Relaxed structures from a DFT study of atomic Si adsorbed on Si-terminated Mo5Si3(110)

They can include metastable forms and reference structures, such as a clean host or a free molecule. Learned potentials proposed many of the starting structures, and made any amorphous part.

A slab (Mo30Si25), relaxed in rev-vdW-DF2 with the first 21 atoms held:
55
Lattice="10.0396 0 0 -0.743 10.012 0 0 0 22.5" pbc="T T F"
Si 9.141 0.834 6
Si 7.344 2.503 6
Si 5.547 4.172 6
Si 3.75 5.84 6
Si 1.953 7.509 6
Si 0.156 9.178 6
Mo 6.842 0.161 7.01
Mo 1.4 1.508 7.01
Mo 3.248 3.498 7.01
Mo 7.846 4.845 7.01
Mo -0.346 6.835 7.01
Mo 4.251 8.183 7.01
Si 4.121 0.834 7.129
Si 0.527 4.172 7.129
Si 6.973 7.509 7.129
Mo 8.93 2.409 8.058
Mo 5.758 2.597 8.058
Mo 5.335 5.746 8.058
Mo 2.164 5.935 8.058
Mo 1.741 9.083 8.058
Mo 8.61 9.272 8.058
Mo 5.005 0.022 9.433
Si 0.764 0.84 9.378
Si 7.467 0.833 9.385
Mo 3.239 1.655 9.434
Mo 1.408 3.352 9.419
Si 3.86 4.173 9.389
Si 7.227 4.161 9.378
Mo -0.355 4.989 9.419
Mo 7.856 6.689 9.433
Si 0.282 7.495 9.389
Si 3.633 7.516 9.368
Mo 6.097 8.33 9.433
Mo 8.93 2.407 10.732
Mo 5.713 2.597 10.743
Mo 5.363 5.755 10.708
Mo 2.184 5.955 10.72
Mo 1.748 9.111 10.708
Mo 8.614 9.226 10.742
Mo 6.85 0.168 11.744
Mo 1.419 1.489 11.729
Mo 7.827 4.86 11.728
Mo 4.289 8.223 11.721
Mo 3.219 3.489 11.763
Si 0.49 4.13 11.767
Mo -0.352 6.805 11.764
Si 4.117 0.845 11.853
Si 6.984 7.504 11.853
Si 9.143 0.831 12.762
Si 7.341 2.504 12.762
Si 5.545 4.174 12.786
Si 3.825 5.921 12.774
Si 2.029 7.591 12.773
Si 0.158 9.175 12.787
Si 1.567 5.295 13.607

A slab (Mo30Si25), relaxed in rev-vdW-DF2 with the first 21 atoms held:
55
Lattice="10.0396 0 0 -0.743 10.012 0 0 0 22.5" pbc="T T F"
Si 9.141 0.834 6
Si 7.344 2.503 6
Si 5.547 4.172 6
Si 3.75 5.84 6
Si 1.953 7.509 6
Si 0.156 9.178 6
Mo 6.842 0.161 7.01
Mo 1.4 1.508 7.01
Mo 3.248 3.498 7.01
Mo 7.846 4.845 7.01
Mo -0.346 6.835 7.01
Mo 4.251 8.183 7.01
Si 4.121 0.834 7.129
Si 0.527 4.172 7.129
Si 6.973 7.509 7.129
Mo 8.93 2.409 8.058
Mo 5.758 2.597 8.058
Mo 5.335 5.746 8.058
Mo 2.164 5.935 8.058
Mo 1.741 9.083 8.058
Mo 8.61 9.272 8.058
Mo 5.007 0.012 9.43
Si 7.469 0.829 9.379
Si 0.773 0.862 9.405
Mo 1.411 3.351 9.424
Si 3.846 4.172 9.405
Si 7.221 4.171 9.373
Mo -0.353 4.989 9.427
Mo 7.857 6.687 9.429
Si 0.28 7.508 9.373
Si 3.632 7.508 9.379
Mo 6.094 8.325 9.424
Mo 3.244 1.649 9.486
Mo 8.936 2.406 10.737
Mo 5.732 2.578 10.71
Mo 5.361 5.756 10.706
Mo 2.168 5.928 10.737
Mo 1.758 9.111 10.71
Mo 8.601 9.245 10.706
Mo 6.856 0.152 11.739
Mo 7.869 4.841 11.725
Mo -0.34 6.813 11.725
Mo 4.261 8.169 11.739
Mo 1.381 1.448 11.849
Mo 3.306 3.521 11.849
Si 0.537 4.162 11.789
Si 6.976 7.506 11.841
Si 4.184 0.776 11.893
Si 7.327 2.494 12.742
Si 5.601 4.183 12.746
Si 1.961 7.527 12.742
Si 0.149 9.123 12.746
Si 9.118 0.809 12.779
Si 3.774 5.865 12.779
Si 2.928 1.942 13.735

A slab (Mo30Si25), relaxed in rev-vdW-DF2 with the first 21 atoms held:
55
Lattice="10.0396 0 0 -0.743 10.012 0 0 0 22.5" pbc="T T F"
Si 9.141 0.834 6
Si 7.344 2.503 6
Si 5.547 4.172 6
Si 3.75 5.84 6
Si 1.953 7.509 6
Si 0.156 9.178 6
Mo 6.842 0.161 7.01
Mo 1.4 1.508 7.01
Mo 3.248 3.498 7.01
Mo 7.846 4.845 7.01
Mo -0.346 6.835 7.01
Mo 4.251 8.183 7.01
Si 4.121 0.834 7.129
Si 0.527 4.172 7.129
Si 6.973 7.509 7.129
Mo 8.93 2.409 8.058
Mo 5.758 2.597 8.058
Mo 5.335 5.746 8.058
Mo 2.164 5.935 8.058
Mo 1.741 9.083 8.058
Mo 8.61 9.272 8.058
Mo 5.006 0.017 9.415
Si 0.781 0.827 9.385
Si 7.471 0.837 9.379
Mo 3.24 1.653 9.432
Mo 1.403 3.351 9.432
Si 3.86 4.193 9.381
Si 7.212 4.177 9.384
Mo -0.356 4.984 9.432
Mo 7.854 6.691 9.432
Si 0.302 7.496 9.382
Si 3.621 7.504 9.387
Mo 6.092 8.331 9.415
Mo 8.947 2.427 10.742
Mo 5.736 2.569 10.722
Mo 8.583 9.247 10.722
Mo 5.338 5.778 10.751
Mo 2.159 5.929 10.782
Mo 1.773 9.088 10.751
Mo 6.829 0.147 11.739
Mo 1.41 1.516 11.738
Mo 3.227 3.438 11.718
Mo 7.853 4.855 11.738
Mo -0.405 6.81 11.718
Si 4.127 0.811 11.834
Si 0.531 4.176 11.845
Si 6.949 7.513 11.834
Mo 4.262 8.195 11.784
Si 5.542 4.149 12.733
Si 0.134 9.172 12.732
Si 9.135 0.828 12.758
Si 7.338 2.496 12.758
Si 3.729 5.76 12.84
Si 1.873 7.482 12.84
Si 3.734 7.625 14.297
